Relaxed structures: P21/m Nb2Se3(10-1) on Fm-3m BaF2(110)

3 cells of Nb2Se3(10-1) on 4 of BaF2(110), with [111] along [1-1-1]; the film is strained by +2.9% and +0.9% in the plane and −1.1% along its normal. The learned potential PET-MAD placed the film on the substrate, for up to three pairs of terminations. DFT then relaxed up to 6 Å on each side of the interface, with the rest of the substrate held and the rest of the film rigid, and the same atoms of each slab alone.

The interface (36 Ba, 72 F, 24 Nb and 36 Se atoms), relaxed in r2SCAN+rVV10:
168
Lattice="8.7048 6.1552 0 -8.7048 6.1552 0 0 0 43.2" pbc="T T F"
F -6.527 4.73 6.716
F -2.175 4.73 6.716
F 2.177 4.73 6.716
F 6.53 4.73 6.716
F -6.528 7.579 6.727
F -2.176 7.579 6.727
F 2.176 7.579 6.727
F 6.529 7.579 6.727
Ba -0.001 0 6.804
Ba -4.354 6.155 6.804
Ba -0.001 6.155 6.804
Ba 4.351 6.155 6.804
Ba -2.179 3.079 8.782
Ba 2.174 3.079 8.782
Ba -2.179 9.234 8.782
Ba 2.174 9.234 8.782
F 0 1.529 8.861
F -4.354 4.629 8.86
F -0.001 4.629 8.86
F 4.351 4.629 8.86
F -4.352 7.684 8.861
F 0 7.684 8.861
F 4.353 7.684 8.861
F -0.001 10.784 8.86
F -2.177 1.545 11.024
F 2.175 1.545 11.024
F -2.175 4.61 11.023
F 2.177 4.61 11.023
F -2.177 7.7 11.024
F 2.175 7.7 11.024
F -2.175 10.765 11.023
F 2.177 10.765 11.023
Ba -0.002 0 11.056
Ba -4.354 6.156 11.056
Ba -0.002 6.156 11.056
Ba 4.351 6.156 11.056
F 0 1.539 13.222
Ba -2.176 3.078 13.222
Ba 2.176 3.078 13.222
F -4.352 4.616 13.222
F 0 4.616 13.222
F 4.352 4.616 13.222
F -4.352 7.694 13.222
F 0 7.694 13.222
F 4.352 7.694 13.222
Ba -2.176 9.233 13.222
Ba 2.176 9.233 13.222
F 0 10.772 13.222
Ba 0 0 15.398
F -2.176 1.539 15.398
F 2.176 1.539 15.398
F -6.529 4.616 15.398
F -2.176 4.616 15.398
F 2.176 4.616 15.398
F 6.529 4.616 15.398
Ba -4.352 6.155 15.398
Ba 0 6.155 15.398
Ba 4.352 6.155 15.398
F -2.176 7.694 15.398
F 2.176 7.694 15.398
F 0 1.539 17.574
Ba -2.176 3.078 17.574
Ba 2.176 3.078 17.574
F -4.352 4.616 17.574
F 0 4.616 17.574
F 4.352 4.616 17.574
F -4.352 7.694 17.574
F 0 7.694 17.574
F 4.352 7.694 17.574
Ba -2.176 9.233 17.574
Ba 2.176 9.233 17.574
F 0 10.772 17.574
F -6.524 4.623 19.738
F 6.517 4.611 19.745
Ba -0.019 6.165 19.744
Ba 4.374 6.174 19.745
F 2.178 7.687 19.735
F -2.136 1.549 19.791
F 2.174 1.559 19.761
F -2.17 4.603 19.765
F 2.17 4.621 19.763
Ba -4.36 6.137 19.764
F -2.216 7.678 19.755
Ba 0.003 12.301 19.756
Ba 2.164 3.16 21.901
F -4.253 4.596 21.93
F -0.004 4.649 21.948
F 4.322 4.633 21.911
F -0.007 7.672 21.919
F 4.374 7.677 21.928
Ba 2.189 9.23 21.929
F -0.077 10.696 21.858
F 0.123 1.501 22.048
Ba -2.139 3.056 22.036
F -4.495 7.659 22.046
Ba -2.226 9.178 21.967
F -6.528 5.04 23.608
F 2.184 7.623 23.94
F 2.159 4.617 24.043
F 6.454 4.638 23.968
F -2.163 7.545 23.986
F 6.528 7.526 23.996
Ba -0.133 12.132 24.01
Ba -4.25 6.07 24.081
Ba 4.318 6.145 24.058
Ba 0.037 6.192 24.074
F -2.127 4.643 24.189
F -6.234 7.084 25.668
Se -0.349 9.07 26.94
Se -2.848 2.481 27.031
Se -5.735 4.436 27.093
Se 2.414 6.98 27.134
Se -0.066 0.415 27.234
Se 5.429 4.831 27.186
Se 2.188 3.468 27.494
Se -0.745 5.48 27.479
Se -3.595 7.514 27.458
Nb -6.149 7.071 27.749
Nb -0.307 2.959 27.924
Nb -3.242 4.995 27.926
Nb 6.304 6.68 28.68
Nb 3.8 8.468 28.657
Nb 0.748 10.523 28.712
Nb 3.556 5.45 28.81
Nb 0.399 7.551 28.872
Nb -2.026 9.238 28.867
Nb -4.102 6.821 29.937
Nb 1.672 2.757 29.955
Nb -1.223 4.809 29.979
Se -6.629 6.364 30.191
Se -0.851 2.273 30.288
Se -3.734 4.289 30.293
Se -1.149 11.123 30.322
Se 1.836 8.994 30.392
Se 4.621 6.971 30.518
Se 4.29 3.311 30.567
Se 1.372 5.391 30.604
Se -1.526 7.426 30.68
Se 1.617 2.641 32.917
Se -1.284 4.693 32.917
Se -4.186 6.745 32.917
Se 7.03 7.226 33.08
Se 4.129 9.277 33.08
Se 1.227 11.329 33.08
Se 3.86 5.819 33.241
Se 0.958 7.871 33.241
Se -1.943 9.923 33.241
Nb 4.231 3.265 33.528
Nb 1.329 5.316 33.528
Nb -1.572 7.368 33.528
Nb -0.559 2.637 34.712
Nb -3.461 4.689 34.712
Nb -6.362 6.74 34.712
Nb 5.272 7.824 34.84
Nb 2.371 9.876 34.84
Nb -0.531 11.928 34.84
Nb 3.375 5.137 35.574
Nb 0.473 7.188 35.574
Nb -2.428 9.24 35.574
Se 0.878 4.679 36.037
Se -2.024 6.731 36.037
Se -4.926 8.783 36.037
Se 5.904 5.63 36.361
Se 3.002 7.682 36.361
Se 0.101 9.733 36.361
Se 0.579 1.173 36.504
Se -2.322 3.224 36.504
Se -5.224 5.276 36.504

The strained slab of P21/m Nb2Se3(10-1) alone (24 Nb and 36 Se atoms), relaxed in r2SCAN+rVV10:
60
Lattice="8.7048 6.1552 0 -8.7048 6.1552 0 0 0 23.04" pbc="T T F"
Se -2.837 2.487 6.812
Se -0.366 9.069 6.763
Se 0.029 0.42 6.905
Se -5.765 4.502 6.904
Se 5.454 4.844 6.92
Se 2.414 6.976 6.94
Se 2.195 3.411 7.268
Se -0.749 5.473 7.254
Se -3.645 7.504 7.267
Nb -0.306 2.954 7.704
Nb -3.256 5.001 7.712
Nb -6.162 7.031 7.703
Nb 6.353 6.657 8.436
Nb 3.823 8.454 8.442
Nb 0.686 10.56 8.518
Nb 3.608 5.427 8.562
Nb 0.369 7.536 8.668
Nb -2.061 9.261 8.669
Nb 1.681 2.756 9.76
Nb -1.224 4.8 9.757
Nb -4.119 6.821 9.762
Se -0.846 2.265 10.068
Se -3.736 4.28 10.082
Se -6.653 6.358 10.076
Se 1.838 8.997 10.14
Se -1.176 11.129 10.142
Se 4.659 6.949 10.28
Se 4.284 3.32 10.371
Se 1.368 5.389 10.379
Se -1.538 7.422 10.472
Se 1.615 2.645 12.711
Se -1.287 4.697 12.711
Se -4.188 6.749 12.711
Se 7.028 7.229 12.873
Se 4.127 9.281 12.873
Se 1.225 11.333 12.873
Se 3.858 5.823 13.034
Se 0.956 7.875 13.034
Se -1.945 9.927 13.034
Nb 4.229 3.269 13.321
Nb 1.327 5.32 13.321
Nb -1.574 7.372 13.321
Nb -0.561 2.641 14.506
Nb -3.463 4.693 14.506
Nb -6.365 6.744 14.506
Nb 5.27 7.828 14.633
Nb 2.369 9.88 14.633
Nb -0.533 11.931 14.633
Nb 3.373 5.14 15.367
Nb 0.471 7.192 15.367
Nb -2.43 9.244 15.367
Se 0.875 4.683 15.83
Se -2.026 6.735 15.83
Se -4.928 8.787 15.83
Se 5.902 5.634 16.155
Se 3 7.686 16.155
Se 0.099 9.737 16.155
Se 0.577 1.177 16.297
Se -2.325 3.228 16.297
Se -5.226 5.28 16.297
